Relaxed structures from a DFT study of these cases:
- a 2-atom Pt cluster on hydroxylated α-Al2O3(0001), with 15.3 bridging OH per nm²
- a single Pt adatom on hydroxylated α-Al2O3(0001), with 15.3 bridging OH per nm²
- a 3-atom Pt cluster on hydroxylated α-Al2O3(0001), with 15.3 bridging OH per nm²
- a 4-atom Pt cluster on hydroxylated α-Al2O3(0001), with 15.3 bridging OH per nm²
- a 5-atom Pt cluster on hydroxylated α-Al2O3(0001), with 15.3 bridging OH per nm²
- a 6-atom Pt cluster on hydroxylated α-Al2O3(0001), with 15.3 bridging OH per nm²

They can include metastable forms and reference structures, such as a clean host or a free molecule. Learned potentials proposed many of the starting structures, and made any amorphous part.

A slab (Al49H21O84Pt2, net moment 2 μB), relaxed in r2SCAN+rVV10 with the first 35 atoms held:
156
Lattice="12.5758 0 0 -6.2879 10.891 0 0 0 26" pbc="T T F"
Al 0.001 0 2
Al 8.085 1.556 2
Al 3.594 3.112 2
Al -0.897 4.668 2
Al 7.187 6.224 2
Al 2.696 7.78 2
Al -1.796 9.336 2
O 11.002 0.59 2.137
O 1.299 1.069 2.137
O 3.871 1.453 2.137
O 6.511 2.146 2.137
O 9.383 2.625 2.137
O -0.621 3.009 2.137
O 2.019 3.702 2.137
O 4.892 4.181 2.137
O 7.464 4.565 2.137
O -2.472 5.258 2.137
O 0.401 5.737 2.137
O 2.972 6.121 2.137
O 5.612 6.814 2.137
O -4.091 7.293 2.137
O -1.519 7.677 2.137
O 1.121 8.369 2.137
O 3.994 8.848 2.137
O 6.565 9.233 2.137
O -3.37 9.925 2.137
O -0.498 10.404 2.137
O 2.074 10.788 2.137
Al 5.39 1.038 3.002
Al 0.899 2.594 3.002
Al 8.984 4.149 3.002
Al 4.492 5.705 3.002
Al 0.001 7.261 3.002
Al -4.49 8.817 3.002
Al 3.594 10.373 3.002
Al 2.695 0.519 3.279
Al 10.78 2.075 3.28
Al 6.289 3.631 3.279
Al 1.797 5.186 3.28
Al -2.694 6.742 3.28
Al 5.392 8.298 3.278
Al 0.897 9.855 3.278
O 4.274 0.066 4.277
O 6.789 0.559 4.277
O 9.595 0.931 4.28
O -0.216 1.621 4.28
O 2.296 2.116 4.277
O 5.105 2.489 4.277
O 7.87 3.177 4.279
O 10.382 3.67 4.279
O 0.614 4.045 4.279
O 3.378 4.734 4.28
O 5.891 5.228 4.278
O 8.701 5.599 4.278
O -1.112 6.289 4.281
O 1.399 6.785 4.28
O 4.21 7.157 4.278
O 6.971 7.844 4.28
O -3.093 8.338 4.277
O -0.281 8.712 4.282
O 2.48 9.4 4.279
O 4.991 9.893 4.279
O -4.776 10.267 4.278
Al 2.699 7.779 5.137
Al -1.8 9.334 5.15
Al 0.003 -0.001 5.152
Al 8.084 1.557 5.153
Al 3.592 3.112 5.153
Al -0.897 4.667 5.155
Al 7.191 6.221 5.154
Al 5.382 1.046 5.606
Al 0.895 2.593 5.612
Al 8.982 4.148 5.614
Al 4.495 5.701 5.609
Al -0.003 7.262 5.614
Al -4.494 8.816 5.613
Al 3.595 10.375 5.605
O 8.359 0.107 6.467
O 11.187 0.477 6.464
O 1.113 0.962 6.464
O 3.866 1.678 6.46
O 6.697 2.032 6.462
O 9.197 2.512 6.467
O -0.622 3.233 6.465
O 2.202 3.589 6.467
O 4.706 4.074 6.464
O 7.463 4.787 6.463
O -2.287 5.144 6.468
O 0.217 5.634 6.469
O 2.967 6.339 6.455
O 5.798 6.701 6.466
O 8.3 7.186 6.466
O -1.52 7.901 6.463
O 1.315 8.269 6.478
O 3.806 8.743 6.472
O 6.562 9.455 6.463
O -3.188 9.811 6.466
O -0.696 10.301 6.45
Al 2.697 0.516 7.391
Al 10.784 2.072 7.395
Al 6.291 3.627 7.392
Al 1.795 5.177 7.398
Al -2.692 6.74 7.395
Al 5.405 8.295 7.396
Al 0.863 9.87 7.355
Al 12.559 0.02 7.723
Al 8.066 1.575 7.73
Al 3.572 3.13 7.724
Al -0.922 4.685 7.728
Al 7.168 6.241 7.726
Al 2.697 7.761 7.687
Al -1.822 9.352 7.726
O 6.934 0.435 8.578
H 4.821 0.601 8.645
O 9.608 1.082 8.557
O -0.422 1.538 8.626
O 2.444 1.999 8.606
O 5.113 2.655 8.566
O 7.661 3.093 8.627
O 10.525 3.55 8.604
O 0.62 4.221 8.575
O 3.167 4.653 8.622
O 6.038 5.11 8.606
O 8.708 5.767 8.569
O -1.321 6.208 8.627
O 1.553 6.691 8.604
O 4.221 7.321 8.563
O 6.765 7.764 8.626
O -2.938 8.221 8.614
O -0.259 8.893 8.553
O 2.366 9.348 8.635
O 5.126 9.784 8.594
H 3.12 9.981 8.554
O -4.769 10.432 8.567
O -2.219 10.877 8.619
H 0.331 2.152 8.659
H 8.414 3.707 8.66
H 3.921 5.265 8.656
H -0.568 6.821 8.656
H 7.515 8.382 8.66
H 2.82 1.723 9.445
H 6.412 4.836 9.447
H 7.175 0.204 9.486
H 9.768 1.248 9.487
H 5.281 2.893 9.477
H -1.697 3.273 9.452
H 0.787 4.46 9.486
H 8.874 6.014 9.479
H 1.884 6.447 9.473
H 4.374 7.52 9.487
H -2.559 7.949 9.453
H -0.098 9.095 9.485
H 5.439 9.534 9.466
H -4.602 10.669 9.478
Pt 2.039 9.213 10.692
Pt 1.578 9.313 12.942

A slab (Al49H21O84Pt2, net moment 2 μB), relaxed in r2SCAN+rVV10 with the first 35 atoms held:
156
Lattice="12.5758 0 0 -6.2879 10.891 0 0 0 26" pbc="T T F"
Al 0.001 0 2
Al 8.085 1.556 2
Al 3.594 3.112 2
Al -0.897 4.668 2
Al 7.187 6.224 2
Al 2.696 7.78 2
Al -1.796 9.336 2
O 11.002 0.59 2.137
O 1.299 1.069 2.137
O 3.871 1.453 2.137
O 6.511 2.146 2.137
O 9.383 2.625 2.137
O -0.621 3.009 2.137
O 2.019 3.702 2.137
O 4.892 4.181 2.137
O 7.464 4.565 2.137
O -2.472 5.258 2.137
O 0.401 5.737 2.137
O 2.972 6.121 2.137
O 5.612 6.814 2.137
O -4.091 7.293 2.137
O -1.519 7.677 2.137
O 1.121 8.369 2.137
O 3.994 8.848 2.137
O 6.565 9.233 2.137
O -3.37 9.925 2.137
O -0.498 10.404 2.137
O 2.074 10.788 2.137
Al 5.39 1.038 3.002
Al 0.899 2.594 3.002
Al 8.984 4.149 3.002
Al 4.492 5.705 3.002
Al 0.001 7.261 3.002
Al -4.49 8.817 3.002
Al 3.594 10.373 3.002
Al 2.695 0.518 3.282
Al 10.782 2.075 3.28
Al 6.287 3.632 3.279
Al 1.797 5.187 3.281
Al -2.694 6.743 3.282
Al 5.391 8.299 3.281
Al 0.898 9.852 3.281
O 4.277 0.066 4.282
O 6.789 0.562 4.28
O 9.599 0.934 4.278
O -0.216 1.62 4.281
O 2.297 2.114 4.276
O 5.108 2.489 4.282
O 7.869 3.177 4.28
O 10.381 3.67 4.279
O 0.614 4.044 4.278
O 3.375 4.734 4.277
O 5.891 5.226 4.277
O 8.698 5.598 4.281
O -1.115 6.288 4.28
O 1.398 6.783 4.277
O 4.207 7.157 4.278
O 6.971 7.845 4.28
O -3.092 8.338 4.279
O -0.284 8.713 4.279
O 2.479 9.402 4.28
O 4.992 9.895 4.278
O -4.774 10.267 4.279
Al 8.088 1.555 5.137
Al 3.59 3.11 5.15
Al -0.895 4.667 5.152
Al 7.186 6.225 5.153
Al 2.693 7.779 5.153
Al -1.795 9.334 5.155
Al -6.284 10.889 5.154
Al 5.387 1.038 5.616
Al 0.895 2.592 5.614
Al 8.985 4.152 5.606
Al 4.484 5.714 5.607
Al -0.003 7.261 5.614
Al -4.492 8.815 5.615
Al 3.597 10.368 5.611
O 4.693 4.078 6.45
O 8.357 0.116 6.456
O 11.187 0.477 6.467
O 1.114 0.962 6.467
O 3.869 1.677 6.463
O 6.706 2.046 6.478
O 9.197 2.519 6.473
O -0.624 3.232 6.464
O 2.201 3.587 6.467
O 7.462 4.774 6.468
O -2.287 5.145 6.465
O 0.215 5.63 6.465
O 2.968 6.345 6.461
O 5.799 6.699 6.462
O 8.299 7.18 6.468
O -1.52 7.901 6.466
O 1.304 8.257 6.468
O 3.808 8.741 6.465
O 6.564 9.454 6.464
O -3.185 9.812 6.468
O -0.681 10.301 6.469
Al 2.698 0.516 7.394
Al 10.794 2.071 7.395
Al 6.251 3.647 7.352
Al 1.798 5.184 7.39
Al -2.69 6.74 7.394
Al 5.393 8.294 7.392
Al 0.896 9.844 7.398
Al 12.558 0.017 7.727
Al 8.086 1.537 7.688
Al 3.568 3.128 7.728
Al -0.916 4.688 7.724
Al 7.168 6.243 7.731
Al 2.674 7.797 7.725
Al -1.821 9.353 7.729
O 5.132 2.669 8.549
O 6.941 0.467 8.601
O 9.611 1.096 8.563
O -0.421 1.541 8.626
O 2.452 1.998 8.614
O 7.76 3.125 8.639
O 10.516 3.561 8.596
H 8.516 3.756 8.554
O 0.621 4.208 8.566
O 3.169 4.653 8.619
O 6.035 5.103 8.575
H 3.921 5.27 8.645
O 8.71 5.75 8.559
O -1.321 6.206 8.626
O 1.544 6.667 8.605
O 4.215 7.321 8.566
O 6.762 7.761 8.627
O -2.95 8.219 8.604
O -0.278 8.888 8.574
O 2.268 9.32 8.623
O 5.14 9.778 8.606
O -4.766 10.434 8.569
O -2.219 10.876 8.626
H 4.822 0.599 8.655
H 0.329 2.158 8.659
H -0.567 6.82 8.657
H 7.515 8.375 8.659
H 3.022 9.933 8.657
H 1.915 6.392 9.447
H 5.51 9.504 9.449
H 7.263 0.23 9.475
H 9.765 1.294 9.487
H 2.826 1.728 9.456
H 5.31 2.853 9.482
H -1.742 3.308 9.466
H 0.792 4.44 9.479
H 6.263 4.87 9.486
H 8.868 5.928 9.487
H 4.385 7.555 9.478
H -2.596 7.943 9.453
H -0.108 9.121 9.486
H -4.596 10.675 9.479
Pt 7.428 3.033 10.696
Pt 6.806 3.07 12.91

A slab (Al49H21O84Pt2, net moment 2 μB), relaxed in PBEsol with the first 35 atoms held:
156
Lattice="12.5758 0 0 -6.2879 10.891 0 0 0 26" pbc="T T F"
Al 0.001 0 2
Al 8.085 1.556 2
Al 3.594 3.112 2
Al -0.897 4.668 2
Al 7.187 6.224 2
Al 2.696 7.78 2
Al -1.796 9.336 2
O 11.002 0.59 2.137
O 1.299 1.069 2.137
O 3.871 1.453 2.137
O 6.511 2.146 2.137
O 9.383 2.625 2.137
O -0.621 3.009 2.137
O 2.019 3.702 2.137
O 4.892 4.181 2.137
O 7.464 4.565 2.137
O -2.472 5.258 2.137
O 0.401 5.737 2.137
O 2.972 6.121 2.137
O 5.612 6.814 2.137
O -4.091 7.293 2.137
O -1.519 7.677 2.137
O 1.121 8.369 2.137
O 3.994 8.848 2.137
O 6.565 9.233 2.137
O -3.37 9.925 2.137
O -0.498 10.404 2.137
O 2.074 10.788 2.137
Al 5.39 1.038 3.002
Al 0.899 2.594 3.002
Al 8.984 4.149 3.002
Al 4.492 5.705 3.002
Al 0.001 7.261 3.002
Al -4.49 8.817 3.002
Al 3.594 10.373 3.002
Al 2.694 0.52 3.291
Al 10.78 2.076 3.293
Al 6.289 3.632 3.295
Al 1.799 5.185 3.292
Al -2.696 6.741 3.291
Al 5.392 8.297 3.293
Al 0.899 9.856 3.292
O 4.278 0.067 4.285
O 6.791 0.558 4.295
O 9.594 0.929 4.297
O -0.221 1.625 4.283
O 2.295 2.115 4.282
O 5.113 2.487 4.295
O 7.865 3.18 4.295
O 10.38 3.671 4.286
O 0.617 4.047 4.284
O 3.378 4.733 4.29
O 5.89 5.223 4.289
O 8.702 5.601 4.289
O -1.114 6.293 4.29
O 1.399 6.782 4.286
O 4.214 7.155 4.285
O 6.971 7.845 4.292
O -3.093 8.334 4.284
O -0.279 8.716 4.293
O 2.474 9.405 4.299
O 4.988 9.891 4.285
O -4.773 10.266 4.285
Al -1.802 9.337 5.148
Al 12.574 0 5.157
Al 8.084 1.563 5.175
Al 3.592 3.109 5.175
Al -0.897 4.666 5.166
Al 7.189 6.22 5.173
Al 2.706 7.771 5.159
Al 5.39 1.054 5.626
Al 0.897 2.603 5.615
Al 8.983 4.159 5.629
Al 4.495 5.693 5.629
Al -0.003 7.25 5.617
Al -4.497 8.811 5.625
Al 3.591 10.374 5.626
O 8.353 0.124 6.522
O 11.184 0.481 6.477
O 1.094 0.964 6.46
O 3.85 1.66 6.467
O 6.713 2.017 6.519
O 9.213 2.523 6.478
O -0.616 3.243 6.47
O 2.206 3.584 6.482
O 4.706 4.06 6.489
O 7.463 4.792 6.486
O -2.282 5.154 6.489
O 0.222 5.631 6.479
O 2.972 6.343 6.476
O 5.8 6.7 6.484
O 8.305 7.188 6.492
O -1.51 7.908 6.482
O 1.305 8.245 6.486
O 3.805 8.738 6.481
O 6.56 9.457 6.479
O -3.181 9.815 6.471
O -0.674 10.323 6.498
Al 2.645 0.524 7.369
Al 10.813 2.095 7.405
Al 6.288 3.634 7.435
Al 1.807 5.177 7.412
Al -2.689 6.741 7.433
Al 5.396 8.289 7.406
Al 0.907 9.816 7.355
Al 12.534 0.019 7.745
Al 2.68 7.776 7.748
Al -1.802 9.332 7.72
Al 8.12 1.623 7.773
Al 3.568 3.118 7.776
Al -0.907 4.704 7.755
Al 7.166 6.244 7.767
H 4.734 0.703 8.626
O 9.675 1.116 8.577
O -0.393 1.56 8.642
O 2.427 1.98 8.63
O 5.128 2.64 8.557
O -2.033 3.568 8.637
O 0.636 4.201 8.586
O 6.011 5.121 8.628
O 8.715 5.761 8.608
O 1.527 6.675 8.631
O 4.221 7.307 8.589
O -2.941 8.241 8.631
O -0.248 8.988 8.621
O 2.338 9.352 8.635
O 5.106 9.777 8.628
H 3.188 9.868 8.586
O -4.786 10.423 8.591
O -2.253 10.884 8.609
H 0.397 2.153 8.657
O 7.683 3.139 8.653
H 8.424 3.791 8.684
O 3.169 4.661 8.651
H 3.955 5.257 8.676
O -1.307 6.23 8.657
H -0.533 6.838 8.706
O 6.762 7.782 8.657
H 7.52 8.416 8.678
O 7.207 0.464 8.938
H 1.591 10.678 9.252
H 9.838 1.363 9.498
H 2.764 1.678 9.513
H 5.377 2.372 9.485
H -1.612 3.26 9.456
H 0.831 4.422 9.507
H 6.316 4.783 9.485
H 8.886 6.024 9.523
H 1.91 6.382 9.474
H 4.407 7.535 9.51
H -2.578 8.035 9.51
H -0.223 9.438 9.502
H 5.512 9.48 9.46
H -4.612 10.792 9.481
Pt 6.045 0.657 10.622
Pt -2.535 10.813 10.853

A slab (Al49H21O84Pt2, net moment 2 μB), relaxed in rev-vdW-DF2 with the first 35 atoms held:
156
Lattice="12.5758 0 0 -6.2879 10.891 0 0 0 26" pbc="T T F"
Al 0.001 0 2
Al 8.085 1.556 2
Al 3.594 3.112 2
Al -0.897 4.668 2
Al 7.187 6.224 2
Al 2.696 7.78 2
Al -1.796 9.336 2
O 11.002 0.59 2.137
O 1.299 1.069 2.137
O 3.871 1.453 2.137
O 6.511 2.146 2.137
O 9.383 2.625 2.137
O -0.621 3.009 2.137
O 2.019 3.702 2.137
O 4.892 4.181 2.137
O 7.464 4.565 2.137
O -2.472 5.258 2.137
O 0.401 5.737 2.137
O 2.972 6.121 2.137
O 5.612 6.814 2.137
O -4.091 7.293 2.137
O -1.519 7.677 2.137
O 1.121 8.369 2.137
O 3.994 8.848 2.137
O 6.565 9.233 2.137
O -3.37 9.925 2.137
O -0.498 10.404 2.137
O 2.074 10.788 2.137
Al 5.39 1.038 3.002
Al 0.899 2.594 3.002
Al 8.984 4.149 3.002
Al 4.492 5.705 3.002
Al 0.001 7.261 3.002
Al -4.49 8.817 3.002
Al 3.594 10.373 3.002
Al 2.694 0.52 3.299
Al 10.78 2.076 3.301
Al 6.289 3.632 3.303
Al 1.798 5.186 3.299
Al -2.696 6.741 3.299
Al 5.392 8.297 3.301
Al 0.899 9.856 3.3
O 4.277 0.066 4.296
O 6.793 0.558 4.305
O 9.594 0.931 4.306
O -0.221 1.623 4.293
O 2.297 2.114 4.292
O 5.112 2.488 4.304
O 7.865 3.179 4.305
O 10.381 3.671 4.296
O 0.616 4.048 4.294
O 3.377 4.732 4.3
O 5.892 5.223 4.299
O 8.702 5.603 4.299
O -1.115 6.292 4.301
O 1.4 6.781 4.295
O 4.213 7.156 4.295
O 6.97 7.844 4.302
O -3.091 8.334 4.295
O -0.281 8.717 4.302
O 2.474 9.403 4.308
O 4.99 9.891 4.295
O -4.773 10.268 4.295
Al -0.001 0 5.173
Al 8.085 1.563 5.189
Al 3.592 3.11 5.187
Al -0.897 4.666 5.181
Al 7.189 6.221 5.187
Al 2.704 7.771 5.173
Al -1.802 9.335 5.165
Al 5.39 1.052 5.642
Al 0.896 2.602 5.632
Al 8.984 4.159 5.646
Al 4.495 5.695 5.645
Al -0.004 7.25 5.633
Al -4.497 8.812 5.642
Al 3.592 10.373 5.642
O 8.352 0.121 6.542
O 11.183 0.482 6.498
O 1.098 0.965 6.482
O 3.853 1.661 6.489
O 6.71 2.019 6.537
O 9.212 2.523 6.501
O -0.618 3.24 6.493
O 2.205 3.587 6.501
O 4.709 4.063 6.506
O 7.463 4.79 6.507
O -2.284 5.156 6.51
O 0.223 5.631 6.501
O 2.971 6.339 6.499
O 5.799 6.701 6.505
O 8.306 7.189 6.512
O -1.512 7.907 6.503
O 1.305 8.245 6.501
O 3.809 8.738 6.501
O 6.56 9.455 6.5
O -3.182 9.818 6.493
O -0.672 10.323 6.52
Al 2.651 0.523 7.401
Al 10.81 2.092 7.434
Al 1.806 5.177 7.44
Al 5.397 8.29 7.434
Al 0.909 9.814 7.381
Al 6.29 3.633 7.455
Al -2.689 6.744 7.458
Al 12.537 0.019 7.771
Al 8.113 1.618 7.8
Al 3.57 3.12 7.795
Al -0.908 4.704 7.782
Al 7.166 6.243 7.792
Al 2.682 7.775 7.773
Al -1.803 9.34 7.75
O 9.666 1.115 8.611
O 5.129 2.623 8.581
O 0.634 4.202 8.618
O 8.713 5.766 8.639
O 4.222 7.308 8.62
O -0.249 8.97 8.642
H 3.166 9.874 8.627
O -4.784 10.424 8.618
H 4.736 0.707 8.665
O -0.395 1.556 8.674
O 2.426 1.989 8.654
H 0.386 2.154 8.701
O 7.682 3.135 8.683
O -2.042 3.574 8.663
H 8.424 3.779 8.723
O 3.173 4.655 8.683
O 6.011 5.118 8.659
H 3.951 5.256 8.72
O -1.307 6.229 8.688
O 1.526 6.678 8.658
H -0.54 6.841 8.744
O 6.764 7.778 8.688
O -2.944 8.247 8.658
H 7.52 8.409 8.721
O 2.33 9.345 8.66
O 5.107 9.782 8.657
O -2.242 10.887 8.65
O 7.173 0.473 8.959
H 1.556 10.722 9.314
H 9.833 1.339 9.537
H 2.734 1.716 9.549
H 5.355 2.478 9.532
H -1.666 3.295 9.513
H 0.825 4.405 9.544
H 6.309 4.808 9.529
H 1.87 6.413 9.526
H 4.404 7.517 9.547
H -0.198 9.359 9.542
H 5.475 9.511 9.513
H -4.623 10.756 9.521
H 8.881 6.011 9.56
H -2.613 8.053 9.552
Pt 6.063 0.685 10.732
Pt -2.527 10.793 10.973

A slab (Al49H21O84Pt2, net moment 2 μB), relaxed in PBEsol with the first 35 atoms held:
156
Lattice="12.5758 0 0 -6.2879 10.891 0 0 0 26" pbc="T T F"
Al 0.001 0 2
Al 8.085 1.556 2
Al 3.594 3.112 2
Al -0.897 4.668 2
Al 7.187 6.224 2
Al 2.696 7.78 2
Al -1.796 9.336 2
O 11.002 0.59 2.137
O 1.299 1.069 2.137
O 3.871 1.453 2.137
O 6.511 2.146 2.137
O 9.383 2.625 2.137
O -0.621 3.009 2.137
O 2.019 3.702 2.137
O 4.892 4.181 2.137
O 7.464 4.565 2.137
O -2.472 5.258 2.137
O 0.401 5.737 2.137
O 2.972 6.121 2.137
O 5.612 6.814 2.137
O -4.091 7.293 2.137
O -1.519 7.677 2.137
O 1.121 8.369 2.137
O 3.994 8.848 2.137
O 6.565 9.233 2.137
O -3.37 9.925 2.137
O -0.498 10.404 2.137
O 2.074 10.788 2.137
Al 5.39 1.038 3.002
Al 0.899 2.594 3.002
Al 8.984 4.149 3.002
Al 4.492 5.705 3.002
Al 0.001 7.261 3.002
Al -4.49 8.817 3.002
Al 3.594 10.373 3.002
Al 2.695 0.519 3.292
Al 10.78 2.075 3.294
Al 6.289 3.631 3.293
Al 1.797 5.185 3.293
Al -2.694 6.742 3.294
Al 5.393 8.298 3.292
Al 0.897 9.855 3.291
O 4.272 0.068 4.287
O 6.788 0.557 4.288
O 9.598 0.93 4.29
O -0.218 1.623 4.29
O 2.295 2.114 4.287
O 5.108 2.49 4.287
O 7.868 3.178 4.29
O 10.381 3.667 4.289
O 0.617 4.046 4.289
O 3.376 4.736 4.29
O 5.89 5.225 4.288
O 8.703 5.599 4.288
O -1.114 6.291 4.292
O 1.398 6.784 4.291
O 4.213 7.157 4.288
O 6.969 7.845 4.29
O -3.094 8.335 4.286
O -0.278 8.712 4.292
O 2.478 9.402 4.289
O 4.99 9.891 4.289
O -4.773 10.267 4.287
Al 2.7 7.779 5.15
Al 0.003 -0.001 5.165
Al 8.084 1.556 5.167
Al 3.592 3.111 5.166
Al -0.897 4.667 5.168
Al 7.191 6.22 5.167
Al -1.801 9.334 5.164
Al 5.381 1.046 5.619
Al 0.895 2.593 5.625
Al 8.982 4.146 5.627
Al 4.495 5.7 5.623
Al -0.003 7.262 5.628
Al -4.495 8.815 5.626
Al 3.595 10.375 5.619
O 8.359 0.105 6.486
O 11.188 0.477 6.484
O 1.113 0.962 6.482
O 3.865 1.679 6.478
O 6.698 2.029 6.483
O 9.197 2.51 6.487
O -0.622 3.235 6.484
O 2.202 3.589 6.488
O 4.707 4.073 6.484
O 7.462 4.787 6.481
O -2.287 5.144 6.488
O 0.217 5.634 6.49
O 2.966 6.339 6.473
O 5.797 6.7 6.488
O 8.3 7.185 6.485
O -1.521 7.902 6.481
O 1.318 8.27 6.501
O 3.807 8.742 6.493
O 6.562 9.457 6.481
O -3.189 9.809 6.486
O -0.7 10.301 6.469
Al 2.697 0.517 7.41
Al 10.784 2.071 7.415
Al 6.291 3.626 7.413
Al 1.795 5.176 7.419
Al -2.693 6.739 7.415
Al 5.406 8.295 7.418
Al 0.858 9.872 7.374
Al 12.558 0.022 7.75
Al 2.698 7.761 7.714
Al 8.063 1.573 7.761
Al 3.571 3.131 7.753
Al -0.925 4.686 7.757
Al 7.166 6.241 7.755
Al -1.825 9.353 7.757
O 6.925 0.429 8.612
O 9.614 1.058 8.583
O 2.437 1.994 8.642
O 5.116 2.638 8.594
O 10.518 3.545 8.639
O 0.623 4.206 8.604
O 6.033 5.104 8.643
O 8.71 5.75 8.598
O 1.548 6.69 8.643
O 4.225 7.302 8.593
O -0.255 8.876 8.579
O 5.119 9.782 8.627
H 3.139 10.014 8.609
O -4.765 10.414 8.594
H 4.838 0.617 8.665
O -0.417 1.547 8.659
H 0.349 2.169 8.678
O 7.666 3.101 8.66
H 8.433 3.723 8.679
O 3.17 4.662 8.655
H 3.938 5.282 8.677
O -1.318 6.216 8.659
H -0.553 6.84 8.673
O 6.769 7.774 8.658
O -2.944 8.215 8.651
H 7.531 8.402 8.68
O 2.381 9.354 8.68
O -2.218 10.886 8.651
H 7.203 0.153 9.515
H 9.773 1.251 9.518
H 2.867 1.682 9.455
H 5.288 2.908 9.507
H -1.653 3.232 9.464
H 0.791 4.477 9.517
H 6.46 4.794 9.459
H 8.879 6.032 9.508
H 1.933 6.413 9.492
H 4.363 7.552 9.518
H -2.513 7.908 9.466
H -0.071 9.095 9.521
H 5.479 9.502 9.484
H -4.595 10.687 9.506
Pt 1.938 9.213 10.687
Pt 1.56 9.433 12.95

A slab (Al49H21O84Pt2, net moment 2 μB), relaxed in rev-vdW-DF2 with the first 35 atoms held:
156
Lattice="12.5758 0 0 -6.2879 10.891 0 0 0 26" pbc="T T F"
Al 0.001 0 2
Al 8.085 1.556 2
Al 3.594 3.112 2
Al -0.897 4.668 2
Al 7.187 6.224 2
Al 2.696 7.78 2
Al -1.796 9.336 2
O 11.002 0.59 2.137
O 1.299 1.069 2.137
O 3.871 1.453 2.137
O 6.511 2.146 2.137
O 9.383 2.625 2.137
O -0.621 3.009 2.137
O 2.019 3.702 2.137
O 4.892 4.181 2.137
O 7.464 4.565 2.137
O -2.472 5.258 2.137
O 0.401 5.737 2.137
O 2.972 6.121 2.137
O 5.612 6.814 2.137
O -4.091 7.293 2.137
O -1.519 7.677 2.137
O 1.121 8.369 2.137
O 3.994 8.848 2.137
O 6.565 9.233 2.137
O -3.37 9.925 2.137
O -0.498 10.404 2.137
O 2.074 10.788 2.137
Al 5.39 1.038 3.002
Al 0.899 2.594 3.002
Al 8.984 4.149 3.002
Al 4.492 5.705 3.002
Al 0.001 7.261 3.002
Al -4.49 8.817 3.002
Al 3.594 10.373 3.002
Al 2.695 0.519 3.3
Al 10.78 2.075 3.301
Al 6.289 3.631 3.3
Al 1.797 5.185 3.3
Al -2.694 6.742 3.301
Al 5.392 8.298 3.299
Al 0.897 9.855 3.299
O 4.272 0.067 4.296
O 6.789 0.556 4.297
O 9.597 0.932 4.3
O -0.218 1.622 4.299
O 2.296 2.114 4.296
O 5.107 2.491 4.297
O 7.867 3.178 4.3
O 10.382 3.667 4.299
O 0.616 4.047 4.298
O 3.375 4.735 4.3
O 5.891 5.225 4.297
O 8.702 5.6 4.298
O -1.115 6.29 4.301
O 1.399 6.783 4.3
O 4.212 7.158 4.298
O 6.968 7.845 4.3
O -3.093 8.335 4.296
O -0.279 8.713 4.302
O 2.478 9.401 4.299
O 4.991 9.891 4.299
O -4.774 10.268 4.297
Al 0.003 -0.001 5.18
Al 8.084 1.556 5.181
Al 3.591 3.111 5.181
Al -0.897 4.666 5.183
Al 7.191 6.221 5.182
Al 2.699 7.779 5.165
Al -1.8 9.333 5.177
Al 5.382 1.046 5.635
Al 0.895 2.593 5.642
Al 8.982 4.147 5.643
Al 4.495 5.701 5.639
Al -0.003 7.261 5.644
Al -4.495 8.815 5.642
Al 3.595 10.375 5.635
O 8.359 0.104 6.507
O 11.187 0.479 6.503
O 1.115 0.962 6.503
O 3.865 1.676 6.5
O 6.697 2.033 6.502
O 9.199 2.511 6.506
O -0.623 3.232 6.505
O 2.201 3.591 6.507
O 4.708 4.073 6.504
O 7.461 4.785 6.503
O -2.288 5.146 6.507
O 0.219 5.633 6.508
O 2.966 6.338 6.494
O 5.796 6.703 6.506
O 8.302 7.185 6.506
O -1.522 7.899 6.502
O 1.315 8.271 6.518
O 3.808 8.743 6.513
O 6.561 9.454 6.502
O -3.19 9.812 6.506
O -0.696 10.301 6.489
Al 2.697 0.516 7.439
Al 10.784 2.072 7.443
Al 6.291 3.627 7.44
Al 1.795 5.176 7.446
Al -2.692 6.739 7.442
Al 5.405 8.295 7.445
Al 0.862 9.87 7.402
Al 2.696 7.762 7.74
Al 12.558 0.021 7.776
Al 8.065 1.575 7.783
Al 3.571 3.13 7.778
Al -0.924 4.686 7.782
Al 7.167 6.241 7.78
Al -1.824 9.352 7.78
O 6.924 0.435 8.638
O 9.611 1.067 8.616
O 5.115 2.639 8.624
O 0.623 4.207 8.633
O 8.71 5.752 8.628
O 4.224 7.305 8.62
O -0.257 8.878 8.608
H 3.135 9.998 8.634
O -4.766 10.417 8.625
H 4.836 0.613 8.707
O -0.417 1.544 8.689
O 2.432 2 8.667
H 0.346 2.164 8.721
O 7.666 3.098 8.691
O 10.513 3.551 8.665
H 8.429 3.719 8.722
O 3.172 4.659 8.685
O 6.027 5.111 8.668
H 3.936 5.278 8.717
O -1.316 6.214 8.689
O 1.542 6.692 8.665
H -0.553 6.835 8.716
O 6.77 7.77 8.689
O -2.95 8.222 8.675
H 7.529 8.395 8.722
O 2.374 9.351 8.71
O 5.116 9.786 8.654
O -2.215 10.882 8.682
H 2.818 1.717 9.511
H 5.285 2.886 9.544
H -1.697 3.267 9.518
H 6.411 4.829 9.513
H 8.877 6.008 9.546
H 1.886 6.439 9.538
H -2.559 7.943 9.52
H 5.439 9.529 9.533
H -4.598 10.663 9.545
H 7.182 0.191 9.551
H 9.769 1.247 9.554
H 0.79 4.455 9.553
H 4.375 7.519 9.553
H -0.091 9.087 9.55
Pt 2.01 9.208 10.771
Pt 1.572 9.37 13.047
